Relaxed structures: P4/mmm MnPt(001) on P4/mmm BaNb4O6(001)

1 cell of MnPt(001) on 1 of BaNb4O6(001), with [1-10] along [100]; the film is strained by +4.6% and +4.6% in the plane and −5.1% along its normal. The learned potential PET-MAD placed the film on the substrate, for up to three pairs of terminations. DFT then relaxed up to 6 Å on each side of the interface, with the rest of the substrate held and the rest of the film rigid, and the same atoms of each slab alone.

The interface (2 Ba, 8 Mn, 8 Nb, 12 O and 8 Pt atoms), relaxed in r2SCAN+rVV10:
38
Lattice="4.1809 0 0 0 4.1809 0 0 0 43.2" pbc="T T F"
O 2.086 2.09 7.402
Ba 0.002 0.001 7.51
O 4.18 2.092 9.348
O 2.088 4.18 9.348
Nb 2.091 2.091 9.442
Nb 2.092 0.003 11.481
Nb 4.179 2.088 11.481
O 4.18 4.178 11.456
Nb 2.09 2.09 13.496
O 2.09 0 13.587
O 0 2.09 13.587
Ba 0 0 15.574
O 2.09 2.09 15.574
O 2.091 0 17.566
O 0 2.091 17.567
Nb 2.091 2.091 17.65
O 0 0 19.679
Nb 2.09 0.002 19.665
Nb 0.002 2.09 19.67
Nb 2.089 2.089 21.721
O 4.18 2.093 21.777
O 2.092 4.18 21.778
Mn 2.094 0.013 23.856
Mn 0.011 2.095 23.87
Pt 0.008 0.009 25.544
Pt 2.099 2.1 25.498
Mn 2.099 0.009 27.285
Mn 0.008 2.1 27.286
Pt 0.008 0.009 29.004
Pt 2.098 2.099 29.004
Mn 2.098 0.009 30.735
Mn 0.008 2.099 30.735
Pt 0.008 0.009 32.467
Pt 2.098 2.099 32.467
Mn 2.098 0.009 34.199
Mn 0.008 2.099 34.199
Pt 0.008 0.009 35.93
Pt 2.098 2.099 35.93

The strained slab of P4/mmm MnPt(001) alone (8 Mn and 8 Pt atoms), relaxed in r2SCAN+rVV10:
16
Lattice="4.1809 0 0 0 4.1809 0 0 0 25.6" pbc="T T F"
Mn 0.001 2.088 6.752
Mn 2.092 4.179 6.752
Pt 2.092 2.088 8.427
Pt 0.001 4.179 8.427
Mn 0.001 2.088 10.205
Mn 2.092 4.179 10.205
Pt 2.092 2.088 11.934
Pt 0.001 4.179 11.934
Mn 0.001 2.088 13.666
Mn 2.092 4.179 13.666
Pt 2.092 2.088 15.397
Pt 0.001 4.179 15.397
Mn 0.001 2.088 17.129
Mn 2.092 4.179 17.129
Pt 2.092 2.088 18.86
Pt 0.001 4.179 18.86
